Relaxed structures from a DFT study of Co on S's site in free-standing monolayer 2H-MoS2

They can include metastable forms and reference structures, such as a clean host or a free molecule. Learned potentials proposed many of the starting structures, and made any amorphous part.

A slab (CoMo36S71, net moment 1 μB), relaxed in HSE06:
108
Lattice="18.902 0 0 -9.451 16.3696 0 0 0 19" pbc="T T F"
S -0.004 1.819 7.799
S 3.164 1.823 7.828
S 15.727 1.817 7.82
S -1.588 4.578 7.811
S 1.584 4.559 7.828
S -7.858 15.436 7.812
S 7.862 15.443 7.822
S 6.302 1.826 7.888
S 9.449 1.824 7.898
S 12.594 1.823 7.885
S 4.727 4.551 7.889
S 7.874 4.551 7.902
S 11.021 4.55 7.899
S 14.168 4.553 7.879
S -3.158 7.284 7.88
S 0.001 7.293 7.869
S 3.156 7.275 7.89
S 6.301 7.276 7.903
S 9.448 7.277 7.905
S 12.597 7.279 7.896
S -4.727 10.005 7.894
S -1.575 10.011 7.887
S 1.579 10.009 7.891
S 4.728 10.003 7.901
S 7.874 10.002 7.902
S 11.024 10.002 7.898
S -6.298 12.724 7.881
S -3.146 12.731 7.887
S 0.003 12.735 7.893
S 3.151 12.731 7.894
S 6.301 12.727 7.888
S 9.45 12.725 7.882
S -4.712 15.455 7.869
S -1.57 15.463 7.89
S 1.574 15.463 7.892
S 4.718 15.457 7.877
Mo 1.555 2.718 9.338
Mo -1.574 2.75 9.315
Mo -9.432 16.364 9.318
Mo 3.137 0.006 9.384
Mo 6.298 0.003 9.429
Mo 9.452 0.003 9.442
Mo 12.606 0.005 9.432
Mo 15.77 0.012 9.391
Mo 4.71 2.727 9.424
Mo 7.87 2.73 9.445
Mo 11.029 2.73 9.444
Mo 14.187 2.73 9.415
Mo -0.003 5.445 9.384
Mo 3.139 5.445 9.425
Mo -3.144 5.454 9.413
Mo 6.295 5.456 9.447
Mo 12.602 5.458 9.44
Mo -4.725 8.185 9.44
Mo -1.576 8.185 9.426
Mo 1.575 8.183 9.43
Mo 4.722 8.182 9.448
Mo 11.026 8.187 9.449
Mo -6.302 10.917 9.441
Mo -3.15 10.915 9.438
Mo 0.001 10.914 9.438
Mo 3.151 10.915 9.444
Mo 6.302 10.918 9.447
Mo 9.451 10.917 9.443
Mo -4.727 13.643 9.426
Mo -1.575 13.644 9.438
Mo 1.578 13.645 9.441
Mo 4.73 13.645 9.434
Mo -7.876 13.652 9.415
Mo 7.882 13.654 9.418
Mo 9.449 5.457 9.451
Mo 7.874 8.186 9.453
S 3.077 1.808 10.935
S 15.827 1.829 10.927
S -1.54 4.499 10.932
S 1.525 4.489 10.936
S -7.901 15.519 10.933
S 7.921 15.527 10.93
S 6.28 1.818 10.981
S 9.451 1.82 10.991
S 12.622 1.823 10.979
S 4.707 4.538 10.98
S 7.87 4.545 10.996
S 11.032 4.547 10.993
S 14.192 4.542 10.97
S -3.141 7.263 10.975
S -0.003 7.252 10.957
S 3.137 7.259 10.982
S 6.295 7.273 10.998
S 9.451 7.277 10.999
S 12.607 7.275 10.991
S -4.724 10.006 10.987
S -1.575 9.999 10.982
S 1.573 9.999 10.985
S 4.724 10.006 10.994
S 7.877 10.011 10.996
S 11.027 10.011 10.993
S -6.308 12.749 10.976
S -3.155 12.738 10.982
S 0 12.734 10.986
S 3.156 12.739 10.988
S 6.313 12.752 10.982
S 9.454 12.752 10.973
S -4.748 15.473 10.957
S -1.582 15.464 10.984
S 1.583 15.466 10.986
S 4.752 15.478 10.962
Co 0.036 1.841 11.201

A slab (CoMo36S71, charge +2, net moment 1 μB), relaxed in HSE06:
108
Lattice="18.902 0 0 -9.451 16.3696 0 0 0 19" pbc="T T F"
S -0.001 1.817 7.732
S 3.152 1.837 7.777
S 6.298 1.828 7.839
S 9.448 1.824 7.849
S 12.605 1.833 7.841
S 15.754 1.835 7.781
S -1.591 4.542 7.78
S 1.59 4.543 7.774
S 4.726 4.545 7.835
S 14.17 4.545 7.842
S -3.157 7.265 7.835
S -0.006 7.277 7.815
S 3.156 7.273 7.831
S 6.307 7.27 7.847
S -4.736 9.996 7.843
S -1.581 10.005 7.833
S 1.581 10.001 7.83
S 4.727 9.998 7.84
S 7.877 10.002 7.845
S 11.026 9.996 7.848
S -6.311 12.73 7.831
S -3.152 12.728 7.834
S -0.005 12.731 7.834
S 3.152 12.735 7.831
S 6.31 12.725 7.83
S 9.448 12.723 7.832
S -7.884 15.445 7.771
S 7.882 15.449 7.769
S -4.727 15.457 7.817
S -1.576 15.47 7.835
S 1.577 15.464 7.836
S 4.719 15.46 7.82
S 11.029 4.546 7.853
S 7.877 4.552 7.851
S 9.448 7.27 7.854
S 12.598 7.274 7.851
Mo 0 0.025 9.277
Mo 3.12 0.018 9.333
Mo 15.778 0.014 9.335
Mo -1.541 2.712 9.293
Mo 1.543 2.712 9.286
Mo 0.003 5.426 9.332
Mo 6.284 0.001 9.377
Mo 12.608 0.012 9.379
Mo 4.705 2.726 9.378
Mo 7.869 2.736 9.396
Mo 11.026 2.726 9.398
Mo 14.203 2.725 9.382
Mo 3.141 5.446 9.371
Mo 6.289 5.45 9.396
Mo 15.756 5.438 9.378
Mo 9.457 5.451 9.404
Mo 12.604 5.459 9.4
Mo -4.718 8.175 9.394
Mo -1.577 8.18 9.374
Mo 1.568 8.173 9.372
Mo 4.73 8.176 9.389
Mo 7.875 8.191 9.399
Mo 11.019 8.179 9.401
Mo -6.306 10.923 9.391
Mo -3.162 10.907 9.384
Mo 0.007 10.906 9.378
Mo 3.151 10.92 9.382
Mo 6.298 10.912 9.389
Mo 9.454 10.911 9.392
Mo -4.732 13.642 9.374
Mo 1.57 13.64 9.381
Mo 4.739 13.641 9.374
Mo -1.58 13.653 9.38
Mo 7.883 13.66 9.369
Mo 11.011 13.652 9.371
Mo 0.006 16.368 9.388
S 3.06 1.81 10.891
S 6.278 1.815 10.931
S 9.446 1.814 10.942
S 12.624 1.82 10.934
S 15.84 1.806 10.893
S -1.527 4.487 10.887
S 1.532 4.488 10.882
S 4.705 4.539 10.932
S 7.869 4.548 10.948
S 14.189 4.537 10.937
S -0.004 7.243 10.903
S -3.136 7.257 10.931
S 3.137 7.263 10.924
S 6.296 7.272 10.943
S 12.606 7.276 10.947
S -4.729 10.002 10.938
S -1.575 9.999 10.925
S 1.577 9.993 10.925
S 4.72 10.002 10.934
S 7.873 10.012 10.943
S 11.028 10.007 10.944
S -3.157 12.736 10.926
S -0.005 12.729 10.926
S 3.157 12.741 10.926
S 6.313 12.747 10.926
S 9.446 12.744 10.927
S -6.312 12.753 10.928
S -7.91 15.531 10.882
S -4.761 15.473 10.905
S -1.586 15.466 10.929
S 1.586 15.46 10.93
S 4.754 15.474 10.905
S 7.909 15.529 10.882
S 11.033 4.542 10.951
S 9.446 7.274 10.951
Co 0.037 1.773 11.268

A slab (CoMo36S71, charge -1, net moment 2 μB), relaxed in r2SCAN+rVV10:
108
Lattice="19.0338 0 0 -9.5169 16.4837 0 0 0 19" pbc="T T F"
S 0 1.847 7.881
S 3.243 1.811 7.871
S 15.792 1.811 7.872
S -1.594 4.6 7.907
S 1.595 4.604 7.904
S -4.731 15.547 7.944
S 4.731 15.547 7.943
S -7.926 15.57 7.922
S 7.925 15.568 7.92
S 6.373 1.825 7.952
S 9.518 1.827 7.97
S 12.663 1.826 7.953
S 4.773 4.588 7.955
S 7.938 4.584 7.976
S 11.098 4.584 7.977
S 14.263 4.587 7.958
S -3.178 7.33 7.975
S 0 7.324 7.97
S 3.179 7.331 7.973
S 6.351 7.338 7.987
S 9.518 7.339 7.993
S 12.685 7.337 7.989
S -4.763 10.075 7.994
S -1.587 10.066 7.986
S 1.587 10.066 7.985
S 4.764 10.076 7.992
S 7.935 10.086 7.997
S 11.1 10.086 7.998
S -6.35 12.824 7.982
S -3.168 12.806 7.979
S 0 12.805 7.98
S 3.168 12.807 7.978
S 6.35 12.824 7.981
S 9.517 12.835 7.986
S -1.576 15.552 7.966
S 1.576 15.553 7.966
Mo 1.66 2.713 9.382
Mo 17.375 2.707 9.387
Mo 3.194 0.012 9.471
Mo 15.84 0.011 9.471
Mo -0.005 0.061 9.452
Mo 4.773 2.736 9.488
Mo 7.936 2.744 9.524
Mo 11.099 2.744 9.525
Mo 14.262 2.735 9.49
Mo 0.002 5.463 9.488
Mo 3.171 5.482 9.502
Mo 6.348 5.495 9.527
Mo 9.518 5.498 9.539
Mo 12.687 5.494 9.53
Mo 15.865 5.48 9.505
Mo -4.756 8.239 9.544
Mo -1.585 8.229 9.533
Mo 1.586 8.229 9.532
Mo 4.758 8.24 9.542
Mo 7.932 8.251 9.549
Mo -6.346 11.001 9.549
Mo -3.17 10.984 9.544
Mo 0 10.978 9.541
Mo 3.171 10.984 9.542
Mo 6.346 11.001 9.547
Mo -4.753 13.737 9.525
Mo -1.584 13.728 9.532
Mo 1.584 13.728 9.532
Mo 4.753 13.737 9.524
Mo -7.933 13.77 9.525
Mo 7.933 13.769 9.524
Mo -3.162 16.478 9.511
Mo 0 16.476 9.525
Mo 3.162 16.478 9.511
Mo 11.103 8.251 9.55
Mo 9.517 11.01 9.551
S 3.14 1.823 11.028
S 15.894 1.819 11.03
S -1.564 4.474 11.018
S 1.568 4.475 11.016
S -7.949 15.673 11.038
S 7.945 15.671 11.04
S 6.338 1.826 11.066
S 9.517 1.825 11.081
S 12.697 1.825 11.067
Co 0.003 1.893 11.129
S 4.751 4.56 11.058
S 7.928 4.573 11.086
S 11.107 4.573 11.087
S 14.285 4.559 11.061
S -3.162 7.297 11.085
S 0.001 7.28 11.069
S 3.164 7.297 11.082
S 6.342 7.32 11.095
S 9.517 7.327 11.101
S 12.693 7.32 11.097
S -4.757 10.074 11.101
S -1.584 10.057 11.096
S 1.585 10.057 11.095
S 4.758 10.074 11.099
S 7.931 10.088 11.105
S 11.103 10.088 11.106
S -3.173 12.823 11.09
S 0 12.815 11.091
S 3.173 12.822 11.089
S -6.351 12.853 11.088
S 6.35 12.852 11.087
S 9.517 12.865 11.09
S -4.764 15.581 11.057
S -1.588 15.566 11.08
S 1.588 15.566 11.08
S 4.763 15.58 11.056

A slab (CoMo36S71, charge -1, net moment 4 μB), relaxed in r2SCAN+rVV10:
108
Lattice="19.0338 0 0 -9.5169 16.4837 0 0 0 19" pbc="T T F"
S 0.002 1.831 7.82
S 3.211 1.817 7.854
S 6.356 1.832 7.93
S 9.518 1.833 7.948
S 12.68 1.832 7.932
S 15.829 1.818 7.86
S -1.591 4.612 7.861
S 1.592 4.624 7.853
S 4.766 4.582 7.924
S 7.935 4.579 7.949
S 14.272 4.581 7.931
S -3.177 7.332 7.933
S 3.178 7.338 7.926
S 6.348 7.328 7.947
S -0.002 7.351 7.913
S -4.759 10.072 7.949
S -1.589 10.081 7.938
S 1.586 10.082 7.936
S 4.759 10.073 7.943
S 7.932 10.07 7.947
S -6.341 12.812 7.932
S -3.167 12.815 7.939
S -0.001 12.821 7.941
S 3.164 12.816 7.935
S 6.337 12.809 7.926
S 9.519 12.814 7.926
S -7.901 15.543 7.856
S 7.894 15.541 7.852
S -4.736 15.554 7.912
S -1.579 15.565 7.938
S 1.578 15.565 7.937
S 4.735 15.556 7.912
S 11.103 4.579 7.951
S 9.519 7.325 7.956
S 12.689 7.326 7.952
S 11.105 10.07 7.95
Mo 1.598 2.757 9.343
Mo 9.511 16.47 9.344
Mo 3.173 0.001 9.434
Mo 15.861 -0.002 9.435
Mo 17.443 2.748 9.357
Mo 0.001 5.494 9.436
Mo 4.748 2.739 9.464
Mo 7.928 2.745 9.5
Mo 11.107 2.745 9.501
Mo 14.288 2.738 9.467
Mo -3.157 5.487 9.469
Mo 3.162 5.493 9.46
Mo 6.341 5.492 9.495
Mo 9.518 5.493 9.509
Mo 12.696 5.491 9.5
Mo -4.754 8.239 9.503
Mo -1.585 8.244 9.485
Mo 1.585 8.245 9.481
Mo 4.756 8.241 9.497
Mo 7.93 8.242 9.507
Mo 11.105 8.242 9.51
Mo -6.344 10.993 9.502
Mo -3.171 10.99 9.5
Mo -0.001 10.99 9.495
Mo 3.17 10.99 9.496
Mo 6.344 10.992 9.497
Mo 9.517 10.994 9.496
Mo -4.757 13.736 9.484
Mo -1.586 13.736 9.496
Mo 1.584 13.736 9.495
Mo 4.755 13.735 9.481
Mo 7.927 13.747 9.46
Mo -7.93 13.752 9.466
Mo -3.171 16.482 9.483
Mo 0 16.482 9.499
Mo 3.17 16.481 9.483
S 3.086 1.825 10.983
S 6.32 1.828 11.04
S 12.713 1.826 11.041
S 15.943 1.823 10.988
S -1.536 4.508 10.989
S 1.546 4.517 10.979
S 4.733 4.566 11.026
S 14.302 4.563 11.032
S -3.156 7.306 11.042
S 0.002 7.305 11.019
S 3.159 7.309 11.036
S 1.585 10.068 11.048
S -6.355 12.845 11.041
S 3.176 12.824 11.047
S 6.352 12.841 11.036
S 9.515 12.85 11.027
S -7.97 15.65 10.985
S -4.777 15.579 11.02
S -1.593 15.569 11.049
S 1.592 15.568 11.049
S 4.776 15.577 11.019
S 7.963 15.633 10.98
S 9.517 1.829 11.056
S 7.922 4.575 11.057
S 11.112 4.574 11.059
S 6.337 7.321 11.055
S 9.517 7.326 11.064
S 12.698 7.32 11.06
S -4.756 10.075 11.057
S -1.584 10.068 11.05
S 4.756 10.075 11.052
S 7.931 10.083 11.056
S 11.102 10.083 11.058
S -3.177 12.826 11.05
S 0 12.821 11.052
Co 0.052 1.809 11.18

A slab (CoMo36S71, charge -1), relaxed in r2SCAN+rVV10:
108
Lattice="19.0338 0 0 -9.5169 16.4837 0 0 0 19" pbc="T T F"
S 0 1.831 7.882
S 3.201 1.826 7.915
S 15.834 1.827 7.916
S -1.596 4.605 7.916
S 1.596 4.605 7.915
S -7.913 15.545 7.916
S 7.913 15.545 7.916
S 6.354 1.83 7.987
S 9.517 1.831 8.003
S 12.68 1.83 7.987
S 4.764 4.581 7.982
S 7.933 4.578 8.004
S 11.101 4.578 8.004
S 14.27 4.581 7.983
S -3.176 7.334 7.987
S 0 7.344 7.972
S 3.176 7.334 7.987
S 6.346 7.327 8.004
S 9.517 7.326 8.01
S 12.688 7.327 8.004
S -4.758 10.073 8.003
S -1.587 10.079 7.996
S 1.587 10.079 7.996
S 4.758 10.073 8.003
S 7.93 10.071 8.004
S 11.104 10.071 8.004
S -6.339 12.812 7.987
S -3.167 12.817 7.996
S 0 12.82 7.999
S 3.167 12.817 7.996
S 6.339 12.812 7.987
S 9.517 12.814 7.983
S -4.742 15.558 7.973
S -1.58 15.565 7.996
S 1.58 15.565 7.996
S 4.742 15.558 7.973
Mo 0 0.005 9.431
Mo -1.581 2.744 9.431
Mo 1.582 2.744 9.43
Mo 3.167 0.003 9.497
Mo 6.344 -0.001 9.541
Mo 12.69 -0.001 9.541
Mo 15.867 0.003 9.497
Mo 4.749 2.741 9.522
Mo 14.285 2.741 9.522
Mo -3.162 5.489 9.522
Mo 0 5.487 9.497
Mo 3.162 5.489 9.522
Mo -1.585 8.241 9.541
Mo 1.585 8.241 9.541
Mo -7.93 13.747 9.522
Mo -4.758 13.737 9.541
Mo 4.758 13.737 9.541
Mo 7.931 13.747 9.522
Mo 7.927 2.744 9.556
Mo 11.107 2.744 9.556
Mo 6.34 5.492 9.553
Mo 9.517 5.492 9.563
Mo 12.693 5.492 9.553
Mo -4.754 8.24 9.556
Mo 4.754 8.24 9.556
Mo 7.929 8.242 9.563
Mo 11.105 8.242 9.563
Mo -6.344 10.993 9.556
Mo -3.17 10.99 9.555
Mo 0 10.989 9.554
Mo 3.17 10.99 9.555
Mo 6.344 10.993 9.556
Mo 9.517 10.993 9.553
Mo -1.586 13.736 9.554
Mo 1.586 13.736 9.554
Mo 0 16.481 9.556
Co 0.001 1.831 11.01
S 3.091 1.829 11.044
S 15.942 1.829 11.044
S -1.544 4.509 11.044
S 1.544 4.509 11.044
S -7.97 15.639 11.044
S 7.97 15.638 11.044
S 6.321 1.829 11.097
S 9.517 1.829 11.111
S 12.713 1.829 11.097
S 4.736 4.565 11.087
S 7.923 4.574 11.113
S 11.111 4.574 11.113
S 14.298 4.565 11.087
S -3.159 7.306 11.097
S 0 7.301 11.08
S 3.159 7.306 11.097
S 6.337 7.321 11.113
S 9.517 7.326 11.118
S 12.697 7.321 11.113
S -4.756 10.074 11.111
S -1.584 10.066 11.107
S 1.584 10.066 11.107
S 4.756 10.074 11.111
S 7.931 10.081 11.113
S 11.103 10.081 11.113
S -6.355 12.842 11.097
S -3.177 12.825 11.107
S 0 12.82 11.11
S 3.177 12.825 11.107
S 6.355 12.841 11.097
S 9.517 12.846 11.087
S -4.78 15.58 11.08
S -1.593 15.569 11.107
S 1.593 15.569 11.107
S 4.78 15.58 11.08

A slab (CoMo36S71, charge -1, net moment 2 μB), relaxed in HSE06:
108
Lattice="18.902 0 0 -9.451 16.3696 0 0 0 19" pbc="T T F"
S -0.001 1.824 7.829
S 3.2 1.801 7.831
S 15.703 1.805 7.832
S -1.584 4.58 7.843
S 1.577 4.576 7.845
S -7.853 15.442 7.839
S 7.856 15.449 7.844
S 6.316 1.817 7.901
S 9.45 1.817 7.915
S 12.585 1.817 7.9
S 4.732 4.549 7.9
S 7.878 4.548 7.918
S 11.021 4.549 7.918
S 14.166 4.552 7.899
S -3.157 7.283 7.905
S -0.002 7.288 7.894
S 3.154 7.28 7.905
S 6.302 7.279 7.92
S 9.45 7.279 7.925
S 12.598 7.28 7.92
S -4.727 10.004 7.92
S -1.576 10.006 7.913
S 1.576 10.006 7.913
S 4.726 10.004 7.92
S 7.876 10.006 7.922
S 11.025 10.006 7.922
S -6.298 12.727 7.907
S -3.144 12.725 7.911
S 0.001 12.727 7.914
S 3.146 12.726 7.912
S 6.298 12.729 7.907
S 9.451 12.733 7.906
S -4.703 15.446 7.888
S 4.706 15.45 7.89
S -1.567 15.454 7.908
S 1.568 15.454 7.909
Mo 0.014 0.001 9.346
Mo 1.614 2.708 9.334
Mo 17.286 2.724 9.332
Mo 3.157 0.004 9.406
Mo 15.746 0.011 9.408
Mo 4.725 2.718 9.432
Mo 14.174 2.721 9.43
Mo -0.006 5.447 9.411
Mo 3.144 5.449 9.433
Mo -3.147 5.452 9.433
Mo -7.874 13.658 9.439
Mo 7.876 13.658 9.437
Mo -3.145 16.366 9.447
Mo 3.145 16.367 9.448
Mo 7.875 2.726 9.461
Mo 11.025 2.726 9.461
Mo 6.299 5.455 9.46
Mo 9.45 5.457 9.469
Mo 12.6 5.456 9.459
Mo -4.724 8.184 9.464
Mo -1.576 8.183 9.452
Mo 1.574 8.182 9.452
Mo 4.722 8.183 9.465
Mo 7.874 8.188 9.471
Mo 11.026 8.189 9.471
Mo -6.301 10.919 9.466
Mo -3.149 10.912 9.464
Mo 0 10.91 9.462
Mo 3.149 10.912 9.464
Mo 6.3 10.92 9.466
Mo 9.451 10.922 9.465
Mo -4.722 13.64 9.45
Mo -1.573 13.638 9.46
Mo 1.574 13.639 9.461
Mo 4.723 13.642 9.451
Mo 0 16.366 9.46
S -1.55 4.48 10.948
S 1.543 4.475 10.942
S 7.907 15.533 10.948
S 3.099 1.805 10.959
S 6.287 1.814 10.996
S 9.451 1.815 11.009
S 12.615 1.815 10.996
S 15.804 1.816 10.958
S 4.709 4.533 10.987
S 7.87 4.543 11.011
S 11.03 4.544 11.011
S 14.19 4.535 10.986
S -0.001 7.249 10.982
S -3.141 7.257 10.999
S 3.138 7.255 10.998
S 6.294 7.271 11.012
S 9.45 7.277 11.017
S 12.605 7.272 11.012
S -4.725 10.005 11.012
S -1.574 9.995 11.008
S 1.574 9.995 11.008
S 4.724 10.005 11.012
S 7.876 10.014 11.014
S 11.025 10.014 11.015
S -3.152 12.734 11.007
S 0 12.729 11.009
S 3.154 12.735 11.007
S -6.307 12.753 11
S 6.309 12.755 10.999
S 9.451 12.761 10.993
S -7.897 15.531 10.955
S -4.737 15.468 10.979
S -1.579 15.459 11.005
S 1.579 15.46 11.005
S 4.74 15.472 10.981
Co 0.038 1.891 11.171

A slab (CoMo36S71, charge -1, net moment 4 μB), relaxed in HSE06:
108
Lattice="18.902 0 0 -9.451 16.3696 0 0 0 19" pbc="T T F"
S 0 1.817 7.798
S 3.186 1.804 7.826
S 15.72 1.806 7.83
S -1.58 4.585 7.826
S 1.581 4.59 7.823
S -7.844 15.434 7.826
S 7.843 15.433 7.826
S 6.31 1.819 7.898
S 9.452 1.82 7.913
S 12.594 1.819 7.899
S 4.732 4.549 7.893
S 7.879 4.546 7.914
S 11.025 4.546 7.914
S 14.172 4.548 7.895
S -3.155 7.285 7.894
S 0 7.3 7.88
S 3.156 7.287 7.892
S 6.303 7.276 7.911
S 9.452 7.274 7.918
S 12.601 7.275 7.913
S -4.725 10.003 7.91
S -1.576 10.012 7.901
S 1.576 10.013 7.901
S 4.726 10.004 7.908
S 7.876 10 7.911
S 11.028 10 7.912
S -6.295 12.722 7.895
S -3.144 12.728 7.903
S 0 12.733 7.906
S 3.144 12.729 7.902
S 6.294 12.722 7.893
S 9.452 12.724 7.891
S -4.705 15.449 7.882
S 4.706 15.45 7.882
S -1.568 15.459 7.904
S 1.569 15.459 7.904
Mo 1.588 2.74 9.312
Mo 17.319 2.738 9.319
Mo 9.45 16.351 9.313
Mo 3.149 0 9.398
Mo 6.303 -0.001 9.443
Mo 4.715 2.72 9.426
Mo 14.189 2.721 9.427
Mo -3.139 5.454 9.423
Mo 0 5.458 9.396
Mo 3.14 5.456 9.42
Mo -1.575 8.189 9.44
Mo 1.575 8.189 9.439
Mo -4.723 13.64 9.441
Mo 4.723 13.64 9.441
Mo 7.873 13.649 9.421
Mo -7.873 13.65 9.423
Mo 3.149 16.368 9.443
Mo 6.303 16.368 9.399
Mo 7.873 2.726 9.458
Mo 11.03 2.726 9.459
Mo 6.297 5.454 9.453
Mo 9.452 5.454 9.464
Mo 12.606 5.454 9.455
Mo -4.722 8.183 9.455
Mo 4.723 8.184 9.454
Mo 7.875 8.184 9.462
Mo 11.028 8.184 9.463
Mo -6.3 10.916 9.455
Mo -3.149 10.914 9.454
Mo 0 10.915 9.452
Mo 3.149 10.914 9.453
Mo 6.3 10.915 9.454
Mo 9.451 10.916 9.452
Mo -1.574 13.641 9.453
Mo 1.575 13.641 9.453
Mo 0 16.368 9.457
S 3.071 1.814 10.941
S 15.831 1.813 10.943
S -1.535 4.492 10.939
S 1.538 4.493 10.935
S -7.908 15.522 10.938
S 7.907 15.518 10.937
S 6.278 1.816 10.991
S 9.451 1.817 11.005
S 12.625 1.816 10.992
S 4.702 4.536 10.977
S 7.868 4.544 11.006
S 11.034 4.544 11.007
S 14.201 4.535 10.98
S -3.136 7.26 10.988
S 0.001 7.258 10.969
S 3.138 7.26 10.986
S 6.293 7.271 11.004
S 9.451 7.275 11.01
S 12.609 7.271 11.005
S -4.723 10.004 11.002
S -1.573 9.999 10.997
S 1.574 9.999 10.997
S 4.724 10.004 11.001
S 7.876 10.011 11.003
S 11.026 10.011 11.004
S -3.154 12.736 10.998
S 0 12.732 11.001
S 3.155 12.735 10.998
S 6.309 12.749 10.988
S -6.309 12.75 10.989
S 9.451 12.755 10.977
S -4.743 15.469 10.971
S -1.581 15.461 11
S 1.581 15.461 11
S 4.743 15.468 10.972
Co 0.024 1.797 11.202

A slab (CoMo36S71, charge -1, net moment 2 μB), relaxed in HSE06:
108
Lattice="18.902 0 0 -9.451 16.3696 0 0 0 19" pbc="T T F"
S 0.005 1.816 7.832
S 3.187 1.809 7.84
S 15.725 1.808 7.841
S -1.575 4.567 7.847
S 1.587 4.598 7.83
S -7.855 15.445 7.85
S 7.837 15.426 7.834
S 6.312 1.82 7.903
S 9.453 1.819 7.919
S 12.596 1.818 7.907
S 7.883 4.548 7.919
S 11.03 4.547 7.922
S 14.179 4.546 7.908
S 4.736 4.554 7.897
S -3.151 7.278 7.909
S 0 7.296 7.892
S 3.157 7.292 7.9
S 6.306 7.28 7.918
S 9.456 7.275 7.927
S 12.604 7.274 7.924
S -4.726 10.002 7.923
S -1.578 10.009 7.915
S 1.573 10.012 7.91
S 4.725 10.005 7.916
S 7.877 10.002 7.92
S 11.029 10.001 7.923
S -6.3 12.726 7.909
S -3.149 12.729 7.915
S -0.004 12.732 7.916
S 3.14 12.727 7.91
S 6.292 12.72 7.903
S 9.45 12.726 7.904
S 4.702 15.447 7.889
S -4.714 15.454 7.895
S -1.572 15.458 7.913
S 1.566 15.457 7.911
Mo 17.32 2.712 9.35
Mo 1.597 2.766 9.328
Mo 9.41 16.349 9.339
Mo 3.146 0.011 9.412
Mo 4.722 2.728 9.431
Mo 14.189 2.718 9.44
Mo -3.135 5.447 9.44
Mo 0.013 5.455 9.41
Mo 3.146 5.463 9.429
Mo 1.576 8.19 9.449
Mo 4.719 13.637 9.449
Mo 7.867 13.646 9.435
Mo -7.879 13.652 9.437
Mo 6.299 16.361 9.407
Mo 6.3 0.001 9.451
Mo 9.449 -0.002 9.463
Mo 7.876 2.727 9.463
Mo 11.031 2.725 9.465
Mo 6.302 5.458 9.458
Mo 9.455 5.455 9.471
Mo 12.61 5.452 9.466
Mo -4.72 8.181 9.468
Mo -1.573 8.185 9.454
Mo 4.725 8.187 9.461
Mo 7.877 8.186 9.47
Mo 11.03 8.185 9.473
Mo -6.3 10.917 9.468
Mo -3.15 10.914 9.467
Mo -0.002 10.914 9.462
Mo 3.147 10.914 9.462
Mo 6.299 10.915 9.463
Mo 9.451 10.916 9.463
Mo -4.727 13.644 9.454
Mo -1.578 13.642 9.463
Mo 1.571 13.641 9.461
Mo 3.146 16.366 9.45
S 3.082 1.833 10.947
S -1.527 4.481 10.95
S -7.922 15.527 10.945
S 6.281 1.82 10.997
S 9.451 1.817 11.011
S 12.622 1.813 11
S 15.821 1.8 10.957
S 1.549 4.501 10.956
S 4.709 4.542 10.984
S 7.871 4.545 11.011
S 11.035 4.542 11.015
S 14.202 4.532 10.994
S -3.134 7.256 11.002
S 0.004 7.256 10.982
S 3.142 7.264 10.996
S 6.296 7.273 11.011
S 9.453 7.275 11.018
S 12.61 7.27 11.016
S -4.724 10.004 11.015
S -1.574 9.999 11.009
S 1.573 9.999 11.007
S 4.722 10.005 11.01
S 7.875 10.01 11.013
S 11.026 10.011 11.015
S -3.157 12.738 11.01
S -0.002 12.733 11.01
S 3.151 12.735 11.006
S 6.302 12.746 10.999
S -6.312 12.753 11.001
S 9.447 12.754 10.99
S -4.747 15.476 10.983
S -1.583 15.463 11.008
S 1.577 15.46 11.007
S 4.737 15.465 10.98
S 7.886 15.511 10.963
Co 0.051 1.756 11.17
